Relaxed structures: Pm-3m BaSnO3(100) on Fm-3m MgO(100)

1 cell of BaSnO3(100) on 2 of MgO(100), with [001] along [001]; the film is strained by +1.5% and +1.5% in the plane and −0.6% along its normal. The learned potential PET-MAD placed the film on the substrate, for up to three pairs of terminations. DFT then relaxed up to 6 Å on each side of the interface, with the rest of the substrate held and the rest of the film rigid, and the same atoms of each slab alone.

The interface (5 Ba, 18 Mg, 33 O and 5 Sn atoms), relaxed in r2SCAN+rVV10:
61
Lattice="2.9591 2.9591 0 -2.9591 2.9591 0 0 0 50.4" pbc="T T F"
O 1.477 1.479 6.502
Mg -0.003 2.959 6.518
Mg 2.956 2.959 6.518
O 1.477 4.438 6.502
Mg 1.477 1.479 8.606
O -0.003 2.958 8.625
O 2.956 2.959 8.625
Mg 1.477 4.439 8.606
O 1.478 1.479 10.719
Mg -0.002 2.959 10.701
Mg 2.957 2.959 10.701
O 1.478 4.438 10.719
O 0 0 12.801
Mg -1.48 1.48 12.801
Mg 1.48 1.48 12.801
O 0 2.959 12.801
Mg 0 0 14.893
O -1.48 1.48 14.893
O 1.48 1.48 14.893
Mg 0 2.959 14.893
O 0 0 16.986
Mg -1.48 1.48 16.986
Mg 1.48 1.48 16.986
O 0 2.959 16.986
Mg 0 0 19.088
O -1.479 1.48 19.086
O 1.48 1.48 19.083
Mg 0 2.959 19.087
O 0 0 21.195
Mg -1.479 1.48 21.159
Mg 1.48 1.48 21.203
O 0 2.959 21.195
O 1.48 1.48 23.194
Mg 0 0 23.346
Mg 0 2.959 23.346
O -1.479 1.48 23.452
O 0.001 0 25.484
O 0.001 2.959 25.484
Sn -1.479 1.48 25.558
Ba 1.48 1.48 27.492
O -1.479 1.48 27.562
O 0.001 0.001 29.585
Sn -1.478 1.48 29.599
O 0.001 2.96 29.585
O -1.478 1.48 31.633
Ba 1.481 1.48 31.633
O 0.001 0.001 33.681
Sn -1.478 1.48 33.681
O 0.001 2.96 33.681
O -1.478 1.48 35.73
Ba 1.481 1.48 35.73
O 0.001 0.001 37.778
Sn -1.478 1.48 37.778
O 0.001 2.96 37.778
O -1.478 1.479 39.825
Ba -1.48 4.437 39.791
Sn -1.477 1.478 41.88
O -2.958 2.957 41.855
O 0.003 2.958 41.855
Ba -1.475 4.439 43.753
O 1.482 4.435 43.904

The strained slab of Pm-3m BaSnO3(100) alone (5 Ba, 15 O and 5 Sn atoms), relaxed in r2SCAN+rVV10:
25
Lattice="2.9591 2.9591 0 -2.9591 2.9591 0 0 0 32" pbc="T T F"
Sn -1.475 1.483 6.826
O -2.954 2.962 6.828
O 0.005 2.962 6.828
O -1.475 1.483 8.831
Ba -1.475 4.442 8.786
O 0.004 0.004 10.87
Sn -1.475 1.484 10.877
O 0.004 2.963 10.87
O -1.476 1.484 12.914
Ba 1.483 1.484 12.914
O 0.004 0.005 14.962
Sn -1.476 1.484 14.962
O 0.004 2.964 14.962
O -1.476 1.484 17.011
Ba 1.483 1.484 17.011
O 0.004 0.005 19.059
Sn -1.476 1.484 19.059
O 0.004 2.964 19.059
O -1.476 1.484 21.106
Ba 1.482 1.482 21.072
O -2.955 2.962 23.136
O 0.005 2.963 23.136
Sn -1.475 1.482 23.161
Ba -1.472 4.443 25.034
O -1.475 1.48 25.184
